Relaxed surfaces of SrAg2SiS4 (I-42m)

Miller indices refer to the conventional cell with roughly a = 6.6 Å, c = 7.8 Å. A slab's termination, or an adsorbate's site, needn't be the most stable one. Unless it was free, the lattice is the bulk crystal's, which may come from another functional.

A (001) slab (6 Ag, 12 S, 3 Si and 3 Sr atoms), relaxed in r2SCAN+rVV10 with the first 10 atoms held:
24
Lattice="6.7568 0 0 0 6.7568 0 0 0 26.7217" pbc="T T F"
Ag 3.378 0 11.474
Ag 0 3.378 11.474
S 1.251 1.251 12.178
S 5.506 5.506 12.178
Si 0 0 13.361
Sr 3.378 3.378 13.361
S 5.506 1.251 14.543
S 1.251 5.506 14.543
Ag 3.378 0 15.248
Ag 0 3.378 15.248
S 2.032 2.116 8.338
S 4.725 4.64 8.338
Ag 0 3.378 8.424
Si 3.378 3.378 9.422
Sr 0 0 9.722
S 4.596 2.11 10.684
S 2.16 4.647 10.684
S 2.16 2.11 16.038
S 4.596 4.647 16.038
Sr 0 0 16.999
Si 3.378 3.378 17.299
Ag 0 3.378 18.298
S 4.725 2.116 18.384
S 2.032 4.64 18.384

A (101) slab (12 Ag, 24 S, 6 Si and 6 Sr atoms), relaxed in r2SCAN+rVV10 with the first 18 atoms held:
48
Lattice="6.7568 0 0 0 10.1303 0 0 0 30.5028" pbc="T T F"
Sr 3.378 0.558 12.734
Sr 0 5.624 12.734
S 2.128 3.323 13.531
S 5.506 8.388 13.531
Ag 0 1.964 13.993
Ag 3.378 7.03 13.993
S 1.251 0.02 15.108
S 4.629 5.085 15.108
Si 3.378 3.37 15.251
Si 0 8.435 15.251
S 4.629 1.655 15.394
S 1.251 6.72 15.394
Ag 0 4.776 16.51
Ag 3.378 9.841 16.51
S 2.128 3.417 16.972
S 5.506 8.482 16.972
Sr 0 1.117 17.769
Sr 3.378 6.182 17.769
S 5.726 2.67 8.347
S 2.141 7.985 8.341
Sr 0.039 10.055 8.257
Ag 0.207 6.818 9.319
Ag 3.587 2.023 9.419
Si 3.394 7.886 10.072
S 4.615 9.655 10.124
Si 0.054 2.875 10.164
S 1.252 4.602 10.164
S 4.73 6.245 10.157
S 1.438 1.225 10.378
Ag 3.473 4.26 11.313
Ag 6.748 9.072 11.393
S 2.171 7.889 11.847
S 5.497 2.811 11.867
S 2.119 8.995 18.636
S 5.549 3.916 18.656
Ag 3.369 2.733 19.11
Ag 0.094 7.546 19.19
S 4.816 0.45 20.125
S 1.351 5.561 20.345
S 4.631 7.203 20.339
Si 3.432 8.931 20.338
S 1.237 2.15 20.379
Si 0.016 3.92 20.431
Ag 0.209 9.782 21.084
Ag 3.585 4.988 21.184
Sr 3.417 1.75 22.246
S 5.52 3.821 22.161
S 2.348 9.135 22.156

A (103) slab (10 Ag, 20 S, 5 Si and 5 Sr atoms), relaxed in r2SCAN+rVV10 with the first 14 atoms held:
40
Lattice="6.7568 0 0 3.3784 10.815 0 0 0 27.2714" pbc="T T F"
Si 3.378 5.8 11.826
Ag 3.378 9.624 12.416
S 4.629 7.384 12.498
S 2.128 0.227 12.639
Sr 6.757 2.634 13.005
S 2.128 5.041 13.371
S 8.007 8.698 13.512
Ag 6.757 6.458 13.594
Si 6.757 10.283 14.184
Ag 3.378 3.292 14.773
S 4.629 1.052 14.856
S 5.506 4.71 14.997
Sr 3.378 7.117 15.363
S 5.506 9.524 15.729
S 5.244 2.03 7.852
Ag 3.222 0.871 8.437
Sr 3.908 4.694 8.521
S 5.788 6.88 8.459
S 4.501 10.52 8.622
Si 6.586 1.268 9.33
Ag 3.817 8.231 9.268
Ag 6.872 5.086 9.707
S 1.13 2.845 10.018
S 2.205 6.577 10.225
Sr 6.755 8.774 10.648
S 5.427 0.463 10.937
Ag 3.307 2.02 11.242
S 4.644 4.182 11.27
Ag 6.729 0.013 15.841
S 1.185 2.357 15.877
Si 6.694 3.936 16.62
S 8.069 5.479 17.203
Ag 6.857 7.657 17.411
Sr 3.361 0.935 17.571
S 8.718 9.422 17.643
Ag 3.467 4.529 17.729
S 5.417 3.19 18.144
S 4.514 7.197 18.256
Si 3.827 9.114 18.518
S 4.777 10.585 19.489
